Relaxed surfaces of Si4O7Te (P-3)

Miller indices refer to the conventional cell with roughly a = 14.3 Å, c = 8.3 Å. A slab's termination, or an adsorbate's site, needn't be the most stable one. Unless it was free, the lattice is the bulk crystal's, which may come from another functional.

A (0001) slab (84 O, 48 Si and 12 Te atoms), relaxed in r2SCAN with the first 66 atoms held:
144
Lattice="14.2526 0 0 -7.1263 12.3431 0 0 0 30.565" pbc="T T F"
Si 5.528 1.711 12.595
O 9.045 2.627 12.593
O 4.879 3.196 12.593
Si 10.007 3.932 12.595
O 7.455 6.52 12.593
Si 5.844 6.7 12.595
Si 1.838 5.869 12.717
Si -2.963 7.817 12.717
Si 1.125 11 12.717
Te 3.732 0.112 13.228
O 8.856 0.079 13.176
Te 12.289 3.176 13.228
O 2.767 4.634 13.176
O 9.756 7.63 13.176
Te 5.357 9.055 13.228
O 0.35 5.63 13.258
O -2.087 6.61 13.316
O 2.445 7.231 13.316
O -2.425 9.225 13.258
O 2.076 9.831 13.258
O -0.359 10.845 13.316
Si 8.402 1.559 13.624
O 6.785 1.669 13.619
Si 4.275 4.287 13.624
O 9.415 5.042 13.619
O 5.179 5.633 13.619
Si 8.702 6.497 13.624
Si -1.129 5.438 13.857
Si 2.981 8.646 13.857
Si -1.852 10.602 13.857
O 8.931 1.9 15.102
O 4.307 3.659 15.102
O 8.141 6.784 15.102
O -1.015 5.559 15.463
O 2.82 8.685 15.463
O -1.805 10.443 15.463
Si 8.978 1.741 16.708
Si 4.145 3.697 16.708
Si 8.256 6.905 16.708
Si -1.575 5.846 16.941
O 1.947 6.71 16.946
O -2.289 7.301 16.946
Si 2.851 8.056 16.941
O 0.341 10.674 16.946
Si -1.276 10.784 16.941
O 7.485 1.498 17.249
O 4.681 5.112 17.249
O 9.213 5.733 17.249
O 5.051 2.512 17.307
O 9.552 3.118 17.307
Te 1.769 3.288 17.337
O 6.777 6.713 17.307
Te -5.163 9.167 17.337
Te 3.394 12.231 17.337
O -2.63 4.713 17.389
O 4.36 7.709 17.389
O -1.73 12.264 17.389
Si 6.001 1.343 17.848
Si 10.089 4.526 17.848
Si 5.289 6.474 17.848
Si 1.282 5.643 17.97
O -0.328 5.823 17.972
Si -2.881 8.411 17.97
O 2.247 9.147 17.972
O -1.919 9.716 17.972
Si 1.598 10.632 17.97
O -0.497 5.037 7.588
O 3.013 9.395 7.588
O -2.516 10.255 7.588
Te 1.54 3.822 8.26
Te -4.587 9.099 8.26
Te 3.047 11.766 8.26
O 1.859 7.049 8.668
O -1.952 7.209 8.668
O 0.092 10.429 8.668
Si -1.323 5.686 8.75
Si 2.864 8.354 8.75
Si -1.541 10.646 8.75
O 7.468 1.61 8.932
Si 9.074 1.571 8.901
O 4.975 2.465 8.93
O 9.63 3.075 8.93
Si 3.95 3.699 8.901
O 4.787 5.071 8.932
O 9.124 5.662 8.932
O 6.774 6.802 8.93
Si 8.355 7.073 8.901
O -2.606 4.757 9.195
O 4.31 7.708 9.195
O -1.704 12.222 9.195
Si 5.977 1.319 9.531
Si 10.122 4.517 9.531
Si 5.28 6.508 9.531
Si 1.293 5.911 9.656
Si -2.653 8.268 9.656
Si 1.36 10.507 9.656
O -0.28 5.882 10.03
O 2.172 9.16 10.03
O -1.892 9.645 10.03
O 6.131 1.511 11.117
O 9.879 4.554 11.117
O 2.019 5.945 11.107
O 5.369 6.278 11.117
O -2.987 7.622 11.107
O 0.968 11.119 11.107
O 1.757 6.065 19.448
O -2.752 7.789 19.448
O 0.995 10.832 19.448
O 6.158 1.224 19.458
O 10.113 4.721 19.458
O 5.108 6.398 19.458
O 9.019 2.698 20.535
O 4.954 3.184 20.535
O 7.406 6.461 20.535
Si 5.766 1.836 20.909
Si 9.78 4.075 20.909
Si 5.833 6.432 20.909
Si 1.847 5.835 21.034
Si -2.996 7.826 21.034
Si 1.149 11.025 21.034
O 8.83 0.122 21.37
O 2.816 4.635 21.37
O 9.732 7.587 21.37
O 0.352 5.541 21.635
O -1.998 6.681 21.633
O 2.34 7.272 21.633
O -2.504 9.268 21.635
O 2.152 9.878 21.635
O -0.342 10.733 21.633
Si -1.229 5.27 21.664
Si 3.177 8.644 21.664
Si -1.948 10.772 21.664
Si 8.667 1.697 21.815
Si 4.263 3.989 21.815
Si 8.45 6.657 21.815
O 7.034 1.914 21.897
O 9.078 5.134 21.897
O 5.267 5.295 21.897
Te 4.08 0.577 22.305
Te 11.713 3.245 22.305
Te 5.586 8.521 22.305
O 9.643 2.088 22.977
O 4.113 2.948 22.977
O 7.623 7.307 22.977

A (20-21) slab (126 O, 72 Si and 18 Te atoms), relaxed in r2SCAN with the first 92 atoms held:
216
Lattice="14.2526 0 0 -7.1263 20.7392 0 0 0 29.1814" pbc="T T F"
O 5.051 9.913 11.367
Si 1.838 15.599 11.401
O -4.838 14.382 11.529
O 4.307 12.367 11.758
Si 5.274 3.458 11.879
O 6.768 4.037 12.005
Si 6.001 8.783 11.985
O 5.294 17.163 11.973
Si 4.275 13.929 12.132
O 2.767 14.496 12.121
O 4.36 19.636 12.101
Si 2.851 20.203 12.09
Si 8.251 4.61 12.237
O 7.485 9.356 12.217
O 1.832 16.969 12.249
Si 8.978 9.935 12.343
O 9.946 1.026 12.464
O -2.289 19.75 12.693
Si 5.289 18.533 12.821
O 9.202 3.48 12.855
Si -4.246 14.545 13.031
O 6.777 19.11 12.951
O 8.931 11.321 13.171
O 1.947 19.398 13.168
Si -5.997 19.705 13.153
O 4.701 3.12 13.342
O 8.138 5.858 13.25
Te -1.963 13.586 13.261
O -0.328 18.046 13.27
O 5.396 8.305 13.4
O -4.283 16.121 13.381
Si 1.282 17.94 13.416
Si 10.108 2.293 13.451
Te 12.484 3.042 13.496
Te 10.52 8.327 13.458
O 4.879 14.108 13.623
O -5.04 18.573 13.772
Si -1.575 18.888 13.865
O 9.045 13.769 14.08
O 1.015 0.185 14.206
O 6.785 12.374 14.24
Si 8.402 12.305 14.325
O 4.681 18.203 14.272
Si 8.725 6.867 14.366
Si -4.164 17.373 14.387
O -2.63 17.853 14.509
O 2.63 2.236 14.672
Si 4.164 2.716 14.795
Si 5.528 13.223 14.815
O 9.572 1.886 14.91
O 7.467 7.715 14.942
Si 5.851 7.784 14.857
O -1.015 19.905 14.976
O 5.207 6.32 15.101
Si 1.575 1.201 15.316
O 5.04 1.517 15.409
O 9.374 5.982 15.559
Te 3.732 11.762 15.723
Te 1.769 17.047 15.685
Si 4.145 17.796 15.731
Si 12.97 2.15 15.765
O 4.283 3.969 15.8
O 8.856 11.785 15.781
O -4.701 16.97 15.84
O 0.328 2.044 15.911
Te 1.963 6.504 15.92
O 6.115 14.232 15.931
Si 5.997 0.384 16.028
O 12.305 0.691 16.014
O 5.322 8.769 16.01
O 7.476 0.98 16.231
Si 4.246 5.545 16.151
O 5.051 16.609 16.326
Si 8.964 1.556 16.361
O 2.289 0.339 16.488
O 4.307 19.064 16.718
Si 5.274 10.154 16.838
O 12.421 3.12 16.933
Si 6.001 15.479 16.944
Si 9.977 6.161 17.049
O 6.768 10.734 16.965
O 9.893 0.453 17.08
O 11.486 5.594 17.061
Si 4.275 20.625 17.092
O 8.958 2.926 17.208
Si 8.251 11.307 17.197
O 7.485 16.052 17.176
Si -5.274 16.632 17.303
O 9.946 7.722 17.423
O 4.838 5.708 17.652
Si 12.415 4.491 17.78
O 9.202 10.177 17.815
O 7.394 2.448 6.336
O 1.906 12.456 6.935
Te 0.52 19.87 7.324
O 2.826 15.061 7.402
O 4.552 13.101 7.612
O 7.368 12.71 7.657
Si 2.905 13.494 7.723
Si 7.207 2.808 7.792
O -3.524 13.024 8.031
O -0.536 12.22 8.211
Si 5.905 12.548 8.249
O 1.048 16.763 8.182
Si 1.117 12.053 8.393
Si 9.08 12.803 8.378
Si 2.591 16.288 8.471
Te 4.978 17.286 8.525
O 8.089 3.886 8.584
O 9.253 6.363 8.592
Si -0.131 17.827 8.619
O -1.633 17.145 8.721
O 6.163 2.045 8.757
Te -1.498 6.597 8.848
Si 10.572 7.264 8.762
O 10.111 8.832 8.795
O 9.059 11.253 8.773
Si -2.083 12.485 8.826
O 4.609 7.784 8.88
O 6.711 5.974 9.137
O 2.087 13.235 9.144
O 8.622 14.102 9.177
Si 8.167 5.358 9.3
O -2.603 11.028 9.336
Te 2.386 10.078 9.447
Si 10.199 10.295 9.46
O 5.624 11.747 9.572
O -4.191 16.227 9.63
Si 5.413 6.805 9.756
Si 0.971 19.925 9.806
O -1.736 13.621 9.921
Si -2.728 16.912 9.948
O 2.584 15.881 10.016
O -2.172 20.575 10
Si 5.953 1.112 10.068
O 0.222 18.476 10.1
Si 8.895 15.281 10.272
O 7.396 0.488 10.465
Te 3.805 4.977 10.609
Si 4.41 11.18 10.641
O 7.468 16.048 10.574
O 2.398 19.918 10.552
Si 5.814 16.228 10.731
O -3.058 18.274 10.69
O 8.766 5.132 10.793
O 9.754 10.259 10.984
O 5.213 14.735 11.043
O -2 15.961 11.015
Te 1.891 0.028 11.055
O 6.152 7.493 11.066
O 0.375 14.926 11.133
Si -1.209 14.571 11.153
Si -2.974 19.795 11.201
O 5.381 1.973 11.262
O -5.381 18.117 17.919
Si 2.974 0.294 17.981
O -0.375 5.164 18.048
Si 1.209 5.518 18.029
O 9.04 5.355 18.138
O 8.101 12.597 18.116
Te -1.891 20.062 18.126
O 2 4.128 18.167
O 4.499 9.831 18.198
O 5.487 14.958 18.389
O 3.058 1.816 18.491
Si 8.439 3.862 18.451
Si 9.843 8.909 18.54
O 11.855 0.172 18.63
O 6.785 4.042 18.608
Te -3.805 15.112 18.572
O 6.856 19.602 18.716
Si 5.357 4.808 18.91
O -0.222 1.614 19.082
Si -5.953 18.977 19.113
Si 2.728 3.177 19.233
O 11.668 4.209 19.165
O -4.954 20.254 19.181
O 1.736 6.468 19.261
Si 13.282 0.165 19.375
Si 8.84 13.285 19.425
O 4.191 3.862 19.551
O 8.629 8.343 19.609
Si 4.054 9.795 19.721
Te -2.386 10.012 19.734
O 2.603 9.062 19.846
Si 6.086 14.731 19.881
O 5.63 5.987 20.004
O -2.087 6.854 20.038
O 7.542 14.115 20.044
O 9.644 12.305 20.302
Te 1.498 13.493 20.333
Si 2.083 7.604 20.355
O 5.194 8.836 20.408
O 4.142 11.258 20.386
Si 3.68 12.826 20.42
O -6.163 18.045 20.425
O 1.633 2.944 20.46
Si 0.131 2.262 20.563
O 4.999 13.727 20.59
O 6.163 16.203 20.597
Te 9.274 2.804 20.656
Si 11.661 3.802 20.71
Si 5.172 7.287 20.804
Si -1.117 8.036 20.788
Si 8.347 7.541 20.932
O -1.048 3.326 20.999
O 0.536 7.869 20.97
O 3.524 7.066 21.151
Si 7.046 17.282 21.389
Si 11.347 6.596 21.458
O 6.885 7.379 21.524
O 9.701 6.989 21.569
O 11.426 5.028 21.78
Te 13.733 0.219 21.857
O -1.906 7.633 22.246
O 6.859 17.642 22.846

A (20-21) slab (210 O, 120 Si and 30 Te atoms), relaxed in r2SCAN with the first 92 atoms held:
360
Lattice="14.2526 0 0 -7.1263 20.7392 0 0 0 39.1004" pbc="T T F"
O 5.051 16.609 16.326
Si 8.964 1.556 16.361
O 2.289 0.339 16.488
O 4.307 19.064 16.718
Si 5.274 10.154 16.838
O 12.421 3.12 16.933
Si 6.001 15.479 16.944
Si 9.977 6.161 17.049
O 6.768 10.734 16.965
O 9.893 0.453 17.08
O 11.486 5.594 17.061
Si 4.275 20.625 17.092
O 8.958 2.926 17.208
Si 8.251 11.307 17.197
O 7.485 16.052 17.176
Si -5.274 16.632 17.303
O 9.946 7.722 17.423
O 4.838 5.708 17.652
Si 12.415 4.491 17.78
O 9.202 10.177 17.815
O -0.35 5.067 17.91
Si 2.881 0.502 17.99
O 9.074 5.356 18.127
Si 1.129 5.663 18.113
O -5.322 18.017 18.13
O 6.798 4.003 18.23
O 8.138 12.554 18.21
Te -1.963 20.282 18.221
O 2.843 2.078 18.34
O 4.701 9.816 18.301
Si 8.409 3.897 18.375
Si 10.108 8.99 18.41
Te -3.732 15.024 18.418
O 5.396 15.001 18.36
Te -1.769 9.739 18.456
O 12.005 0.065 18.582
O 2.087 4.53 18.732
Si 5.551 4.845 18.825
O -5.207 20.466 19.04
O 11.807 4.161 19.231
O 1.015 6.881 19.165
O 6.785 19.071 19.199
Si 2.963 3.331 19.346
Si 8.725 13.563 19.326
Si -5.851 19.002 19.284
O 4.497 3.811 19.468
O 2.63 8.933 19.632
Si 4.164 9.413 19.754
Si 5.851 14.481 19.816
Si 5.528 19.919 19.775
O 6.111 5.862 19.935
O 9.572 8.583 19.869
O 7.467 14.412 19.901
O 5.207 13.017 20.061
Si 1.575 7.898 20.276
O 5.04 8.213 20.368
O 9.374 12.678 20.518
Te 8.895 3.005 20.645
Si 11.271 3.753 20.69
Si -1.282 8.846 20.725
O -5.396 18.481 20.74
Te 3.732 18.459 20.683
O 2.425 2.927 20.799
O 4.283 10.665 20.76
O 13.241 0.189 20.89
O 0.328 8.74 20.871
Te 1.963 13.2 20.88
Si 5.997 7.081 20.988
O -1.947 7.388 20.973
O 5.322 15.465 20.97
Si 4.246 12.241 21.11
O 7.476 7.677 21.19
O 12.177 2.567 21.286
Si 8.964 8.253 21.32
O 2.289 7.036 21.448
O 11.433 5.021 21.677
Si 5.274 16.851 21.798
Si 13.128 1.436 21.904
O -1.832 9.817 21.892
O 6.768 17.43 21.924
O 9.893 7.15 22.04
O -2.767 12.29 22.02
Si -4.275 12.857 22.009
O 0.359 2.01 22.136
Si 11.402 6.583 22.051
O 8.958 9.623 22.168
Si -6.001 18.003 22.156
Si 1.852 2.589 22.262
O -4.307 14.419 22.383
O 4.838 12.404 22.612
Si -1.838 11.187 22.74
O -5.051 16.873 22.774
O 7.532 2.254 6.296
O 2.024 12.422 6.984
Te 0.463 19.914 7.254
O 2.949 14.989 7.526
Si 7.236 2.831 7.662
O 7.585 12.658 7.712
O 4.723 13.066 7.652
Si 3.043 13.414 7.802
O -3.425 12.81 7.966
O 1.182 16.793 8.142
Si 6.084 12.435 8.202
O 7.959 4.128 8.253
O -0.43 12.188 8.319
Si 1.246 11.946 8.445
Si 9.23 12.776 8.485
Si 2.648 16.221 8.569
Te 4.906 17.4 8.599
Si 0.001 17.847 8.571
O 6.219 2.156 8.708
O -1.468 17.104 8.691
O 8.968 6.558 8.776
O 10.045 8.927 8.933
Si -2.005 12.39 8.862
O 6.422 5.995 9.146
O 8.908 14.197 9.122
Si 10.325 7.334 9.153
Te 2.589 9.844 9.244
O 2.252 13.093 9.22
Si 7.904 5.411 9.258
O 4.585 8.06 9.257
O 9.152 11.396 9.3
O 5.825 11.424 9.365
O -2.49 10.96 9.471
O -4.057 16.411 9.659
Si 1.008 20.016 9.712
Si 10.297 10.307 9.752
Te -1.946 6.448 9.859
O -1.872 13.594 9.933
Si -2.544 16.994 9.941
Si 5.371 6.945 9.996
O 0.349 18.531 10.042
Si 6.061 1.404 10.144
O 2.48 15.774 10.095
O 4.839 0.343 10.192
Si -5.223 15.405 10.203
O 7.402 0.535 10.429
Si 4.571 10.979 10.44
O 7.541 16.068 10.36
O 2.495 20.046 10.357
O -2.71 18.473 10.526
Si 5.916 16.216 10.624
O 8.362 4.888 10.71
O 5.252 14.742 10.899
O -1.866 15.983 11.011
Te -5.377 20.54 10.96
Te 3.77 5.295 11.096
O 0.348 14.517 11.109
Si -2.975 19.947 11.137
O 5.929 2.54 11.247
O 6.389 7.534 11.171
Si -1.272 14.483 11.168
O 10.083 10.038 11.302
O 4.312 12.348 11.27
O 5.323 9.988 11.435
Si 1.743 15.284 11.436
O -4.802 14.648 11.566
Si 4.345 13.823 11.926
Si 2.942 20.094 11.922
O 5.633 17.098 11.954
O 4.435 19.491 11.996
Si 6.232 8.833 12.095
O 2.821 14.314 12.135
Si 5.385 3.77 12.164
Si 8.269 4.667 12.306
O 7.731 9.389 12.378
O 1.463 16.57 12.351
O 9.981 0.864 12.482
O -2.336 19.922 12.632
O 9.143 3.36 12.701
O 6.73 4.474 12.746
Si 9.208 9.961 12.659
Si 5.344 18.444 12.817
O 1.971 19.146 12.808
O 8.795 6.002 13.048
Si -4.227 14.663 13.086
O 6.739 19.14 13.135
O 9.071 11.485 13.188
O -0.413 18.151 13.209
Si -6.037 19.749 13.207
Te -2.013 13.537 13.33
Si 1.171 17.835 13.307
Si 10.052 2.21 13.392
O 4.635 3.046 13.389
O 5.008 13.903 13.399
O -4.149 16.224 13.445
Te 12.416 3.034 13.487
O 5.489 8.464 13.478
O -5.059 18.625 13.8
Si -1.605 19.059 13.806
O 9.007 13.905 14.1
O 1.01 0.248 14.222
Te 10.623 8.64 14.176
O 4.619 18.075 14.208
O 6.853 12.344 14.286
Si 8.89 6.887 14.391
Si 8.463 12.395 14.367
Si -4.132 17.487 14.439
O -2.642 18.073 14.55
O 2.586 2.292 14.742
Si 5.556 13.193 14.752
O 9.5 1.862 14.87
Si 4.122 2.747 14.863
O 7.479 7.523 14.855
Si 5.883 7.773 14.872
O -0.991 20.068 14.887
O 5.138 6.357 15.079
Si 1.554 1.236 15.357
O 4.989 1.577 15.54
O 9.386 5.906 15.576
Te 3.75 11.732 15.656
Te 1.699 17.2 15.678
Si 4.129 17.789 15.724
Si 12.945 2.153 15.757
O 4.241 4.02 15.829
O 8.903 11.847 15.816
Te 1.937 6.551 15.937
O 6.055 14.274 15.856
O -4.676 17.01 15.862
O 12.291 0.687 16.004
O 0.297 2.053 15.951
Si 5.988 0.436 16.054
O 5.422 8.736 16.075
Si 4.212 5.591 16.163
O 7.465 1.005 16.299
O -0.338 11.739 22.802
Si 2.915 7.152 22.938
O 1.705 4.008 23.026
Si 1.138 12.307 23.047
O 6.829 10.691 23.15
O 9.088 12.056 23.096
Te 5.189 6.193 23.163
O 4.676 16.472 23.238
O -6.055 19.209 23.245
O 12.476 0.896 23.285
O 2.885 8.724 23.272
Si 8.433 10.591 23.343
Te 3.377 1.012 23.444
Si -4.129 15.693 23.377
Te -1.699 16.283 23.423
O -2.259 6.837 23.525
O 2.137 11.166 23.561
Si 5.573 11.507 23.743
O 1.989 6.386 24.021
Si 1.243 4.971 24.229
O -0.353 5.22 24.245
Si 3.005 9.996 24.237
O -2.373 10.881 24.231
O 0.991 13.414 24.213
Si -5.556 20.289 24.348
O 4.54 10.451 24.359
O 2.642 15.41 24.551
Si 12.916 0.348 24.733
Si -1.764 5.856 24.709
Si 4.132 15.995 24.662
O 0.274 0.4 24.814
Te 10.756 4.103 24.924
O 6.117 12.495 24.878
O -4.619 15.408 24.892
O 5.245 19.578 25.001
Si 1.605 14.424 25.294
O 5.059 14.857 25.301
O 1.637 4.279 25.623
Te 8.962 9.71 25.613
O 2.491 9.697 25.712
Si -2.925 10.534 25.708
O 4.149 17.258 25.655
O -5.008 19.579 25.702
Si -1.171 15.648 25.793
Te 2.013 19.945 25.77
O 12.308 1.259 25.912
Si 6.037 13.733 25.893
O 0.413 15.332 25.891
O 7.514 14.342 25.965
Si 4.227 18.82 26.014
O -1.668 6.741 26.053
O -1.971 14.336 26.293
Si 8.908 15.038 26.284
Si 12.17 2.783 26.441
O 0.397 8.269 26.354
O -2.017 9.383 26.4
O 2.336 13.56 26.468
O -2.854 11.879 26.618
O -0.605 3.355 26.723
O -1.463 16.913 26.749
Si -1.143 8.076 26.795
Si 1.742 8.973 26.936
Si 0.894 3.911 27.005
O -2.821 19.169 26.965
O -4.435 13.992 27.104
O 8.62 16.385 27.146
Si -2.942 13.388 27.178
Si -4.345 19.66 27.175
O 4.802 18.835 27.534
O 1.803 2.756 27.665
Si -1.743 18.199 27.665
O 2.814 0.396 27.83
O 11.296 2.705 27.798
O 0.737 5.209 27.929
O 1.198 10.203 27.854
Si 1.272 18.999 27.933
Te 3.357 7.448 28.004
Si 2.975 13.536 27.964
O -0.348 18.966 27.991
Te 5.377 12.942 28.141
O 1.866 17.499 28.089
O -5.252 18.741 28.201
O -1.236 7.855 28.39
Si -5.916 17.266 28.476
O 2.71 15.009 28.575
Si 2.555 1.764 28.66
O -0.276 12.209 28.672
O -2.495 13.436 28.743
O 6.711 17.414 28.741
O 2.288 12.401 28.909
Si 5.223 18.077 28.897
Si 1.065 11.339 28.956
O -2.48 17.709 29.006
Si 1.756 5.798 29.104
O -0.349 14.951 29.059
Te 9.072 6.295 29.241
Si 2.544 16.488 29.159
O 1.872 19.888 29.167
Si 11.082 2.436 29.348
Si -1.008 13.467 29.389
O 4.057 17.071 29.442
O 9.616 1.783 29.63
O 1.302 1.32 29.735
O 12.227 1.347 29.8
O 2.542 4.683 29.844
Si -0.778 7.333 29.843
Te 4.538 2.9 29.856
Si 11.054 5.409 29.947
O -2.252 20.39 29.88
O 0.704 6.749 29.954
O 5.344 19.286 29.978
Si 9.131 0.354 30.238
O 11.334 3.816 30.168
O -1.841 6.185 30.325
O 0.907 10.587 30.392
O 1.468 16.379 30.409
Si -0.001 15.635 30.529
Te -4.906 16.082 30.501
Si -2.648 17.261 30.531
Si 5.023 20.707 30.615
Si 5.88 0.797 30.655
O 7.557 0.556 30.781
O -0.833 8.616 30.848
Si 1.042 0.309 30.899
O -1.182 16.69 30.958
O 3.425 20.673 31.135
Si -3.043 20.068 31.298
O 13.794 0.085 31.388
Si -0.11 9.912 31.438
O -4.723 20.416 31.448
O -2.949 18.494 31.574
Te -0.463 13.569 31.846
O 5.102 0.321 32.116
O -0.406 10.49 32.805

A (01-11) slab (84 O, 48 Si and 12 Te atoms), relaxed in r2SCAN with the first 54 atoms held:
144
Lattice="14.2526 0 0 7.1263 14.8927 0 0 0 28.0212" pbc="T T F"
O 7.485 0.01 11.643
O 9.97 3.805 11.741
O 9.756 7.476 11.742
Si 17.234 8.7 11.739
Si 5.844 6.381 11.781
O 7.455 6.23 11.881
O 16.698 7.224 12.082
O 12.448 11.087 12.065
Si 6.001 0.217 12.226
Si 16.09 5.76 12.348
O 12.166 6.709 12.429
Te 17.647 13.618 12.617
O 12.523 13.675 12.642
Si 8.702 6.788 12.748
O 14.602 5.865 12.93
O 17.072 9.63 13.048
Si 12.977 12.197 13.098
O 5.179 6.069 13.228
O 14.594 12.109 13.164
Si 10.007 4.086 13.33
O 2.767 4.993 13.419
O 6.115 1.175 13.516
Si 13.123 6.041 13.534
O 9.415 5.579 13.558
O 4.879 3.476 13.741
O 8.141 7.853 13.812
Si 4.275 4.957 13.985
Si 15.851 12.647 14.036
O 9.045 3.004 14.059
Te 12.289 3.814 14.278
Te 9.09 11.079 14.331
Si 5.528 2.245 14.573
Si 17.104 9.936 14.625
O 12.334 11.889 14.55
O 13.238 7.04 14.797
O 16.5 11.417 14.869
Si 8.256 8.852 15.076
O 11.964 9.313 15.051
O 15.264 13.718 15.093
O 18.612 9.9 15.19
Si 11.372 10.807 15.279
O 6.785 2.784 15.446
O 16.2 8.824 15.382
Si 8.402 2.695 15.511
O 4.307 5.263 15.561
O 6.777 9.028 15.68
Si 12.677 8.105 15.861
O 8.856 1.218 15.968
Te 3.732 1.275 15.993
O 9.213 8.183 16.18
Si 5.289 9.133 16.261
Si 15.378 14.676 16.383
O 8.931 3.805 16.545
O 4.681 7.669 16.528
Te 9.935 6.336 7.118
O 16.811 13.556 7.31
Te 11.327 0.327 7.564
O 12.814 1.874 7.92
O 13.43 7.027 8.137
O 12.583 4.574 8.247
Si 15.051 7.302 8.17
O 15.264 8.916 8.2
O 14.19 13.335 8.164
Si 16.651 5.69 8.368
Si 12.093 6.089 8.44
Si 15.869 13.033 8.434
O 6.692 4.891 8.534
O 4.023 5.456 8.507
O 16.02 4.201 8.558
O 5.165 0.344 8.673
Si 12.755 13.708 8.657
O 15.902 11.426 8.778
Si 12.702 3.09 8.931
Si 8.292 5.123 8.965
Te 11.094 12.011 9.209
O 4.968 3.015 9.302
Si 5.244 4.641 9.251
O 8.86 3.637 9.381
Si 15.431 10.02 9.389
O 15.883 6.691 9.48
Si 4.511 1.516 9.731
O 16.046 13.832 9.824
O 11.406 2.908 9.868
Te 2.089 1.211 10.019
O 13.955 3.29 9.989
Si 15.533 3.587 9.991
O 11.577 6.437 9.954
O 13.951 10.218 10.059
Si 9.919 2.918 10.397
O 16.392 9.453 10.563
O 9.428 1.419 10.719
Si 12.485 10.322 10.656
O 5.319 5.204 10.774
O 11.759 8.901 10.83
Te 5.352 8.667 10.968
O 5.154 1.017 11.126
O 16.017 4.647 11.131
Si 16.113 14.812 11.073
Si 11.303 7.376 11.237
O 13.904 8.705 16.724
O 11.619 7.364 16.817
Si 15.504 8.431 16.793
O 11.47 11.16 16.845
Si 4.046 6.211 16.855
O 13.887 14.799 16.989
Te 15.851 6.076 17.339
Si 10.105 7.531 17.362
Si 5.251 0.044 17.55
O 16.347 14.041 17.502
O 5.365 10.048 17.597
O 9.542 6.064 17.748
Si 8.68 4.721 17.851
O 7.095 4.884 17.943
O 16.121 9.437 17.906
O 11.744 13.542 18.018
O 4.668 5.572 18.169
Si 11.359 11.964 18.239
Si 16.922 12.926 18.453
O 10.156 8.46 18.67
O 9.869 11.817 18.796
O 15.84 11.837 18.835
O 5.428 1.015 18.899
O 7.735 10.147 18.872
O 18.351 12.974 18.934
Si 6.129 10.396 18.992
Si 5.966 5.274 19.121
O 12.475 11.334 19.231
Si 6.266 2.299 19.284
Si 15.895 10.241 19.28
O 7.82 2.048 19.356
O 5.562 3.64 19.599
Si 8.822 11.012 19.77
Te 9.334 3.355 19.868
O 14.488 9.9 19.973
Te 6.195 12.703 19.976
O 5.424 9.422 20.105
O 6.391 6.213 20.238
O 17.147 10.028 20.246
Si 10.494 8.569 20.303
Si 12.946 10.293 20.421
O 9.707 9.965 20.651
O 8.017 12.042 20.686
Si 18.465 9.675 21.125
O 18.428 9.556 22.627
